Relaxed structures from a DFT study of the aqueous cleavage of the Si-N bond of Si(OH)3-NHBH2 (a cluster model of SiBN) by HF2⁻; 3 further explicit waters

They can include metastable forms and fragments. Learned potentials proposed many of the starting structures.

The reactants' complex (1 B, 2 F, 13 H, 1 N, 6 O and 1 Si atoms, charge -1, singlet), relaxed in B3LYP-D4 in a continuum of water:
24
pbc="F F F"
B 4.159 0.315 0.95
N 3.261 -0.087 -0.047
Si 1.532 -0.061 0.029
O 1.061 -0.58 -1.451
O 1.04 1.468 0.343
O 1.039 -1.071 1.221
F -1.493 -0.946 1.965
F -2.574 -2.124 0.315
O -2.6 1.617 -1.33
O -1.496 1.659 1.202
O -1.607 -0.904 -1.857
H 5.351 0.232 0.764
H 3.733 0.746 1.998
H 3.663 -0.448 -0.914
H 0.095 -0.716 -1.622
H 0.111 1.593 0.685
H 0.101 -1.026 1.536
H -2.081 -1.581 1.102
H -2.304 0.716 -1.601
H -3.568 1.585 -1.368
H -1.605 0.741 1.538
H -1.97 1.67 0.336
H -1.855 -1.363 -2.674
H -1.991 -1.436 -1.119

The products' complex (1 B, 2 F, 13 H, 1 N, 6 O and 1 Si atoms, charge -1, singlet), relaxed in B3LYP-D4 in a continuum of water:
24
pbc="F F F"
B -1.198 -1.755 2.663
N -0.613 -1.078 1.606
Si 0.333 2.353 -0.105
O 1.034 1.5 1.089
O 0.926 2.003 -1.568
O -1.286 2.289 -0.005
F 0.658 3.914 0.162
F 1.76 -0.335 -1.972
O 2.899 -0.251 0.35
O -0.424 -1.602 -1.423
O -2.44 0.196 -1.178
H -1.178 -1.268 3.773
H -1.725 -2.828 2.471
H -0.597 -1.426 0.647
H 1.78 0.87 0.87
H 1.266 1.067 -1.767
H -1.743 1.509 -0.432
H 0.433 -1.153 -1.678
H 2.767 -1.089 0.818
H 2.522 -0.394 -0.564
H -0.154 -0.173 1.697
H -0.552 -2.317 -2.063
H -2.744 0.443 -2.064
H -1.724 -0.477 -1.326

An intermediate (1 B, 2 F, 13 H, 1 N, 6 O and 1 Si atoms, charge -1, singlet), relaxed in B3LYP-D4 in a continuum of water:
24
pbc="F F F"
B -0.556 1.064 1.911
N -0.154 -0.243 1.62
Si -0.055 -1.192 0.134
O -1.443 -1.89 -0.522
O 1.476 -1.452 -0.544
O -0.296 0.178 -0.955
F 0.177 -2.632 1.109
F -2.28 1.221 -1.67
O -3.824 -0.433 -0.116
O 1.518 2.235 -0.94
O 3.485 0.405 -0.485
H -0.554 1.434 3.067
H -0.91 1.829 1.049
H 0.092 -0.797 2.44
H -1.609 -2.775 -0.164
H 1.904 -2.24 -0.177
H -1.368 0.712 -1.322
H 0.379 0.9 -0.934
H -3.067 -1.055 -0.163
H -3.489 0.307 -0.663
H 2.331 1.691 -0.789
H 1.624 2.606 -1.829
H 3.831 0.426 0.42
H 2.786 -0.296 -0.477

An intermediate (1 B, 2 F, 13 H, 1 N, 6 O and 1 Si atoms, charge -1, singlet), relaxed in B3LYP-D4 in a continuum of water:
24
pbc="F F F"
B -1.694 0.887 -1.514
N -0.927 0.108 -0.56
Si -0.408 1.155 1.093
O 0.341 2.222 0.046
O 0.43 -0.215 1.559
O -2.033 1.282 1.405
F -2.11 -2.092 0.24
F 0.048 2.029 2.478
O 2.052 -1.56 -0.212
O 2.332 0.925 -1.6
O -0.103 -3.441 -0.699
H -1.136 1.392 -2.453
H -2.877 1.018 -1.343
H -1.452 -0.744 -0.184
H 0.781 2.964 0.488
H 0.862 -0.134 2.424
H 0.663 -2.85 -0.564
H 1.55 -1.125 0.517
H 2.849 -1.923 0.203
H 2.316 0.043 -1.172
H -2.243 1.759 2.221
H 1.683 1.446 -1.086
H -0.883 -2.934 -0.327
H -0.041 -0.21 -0.96
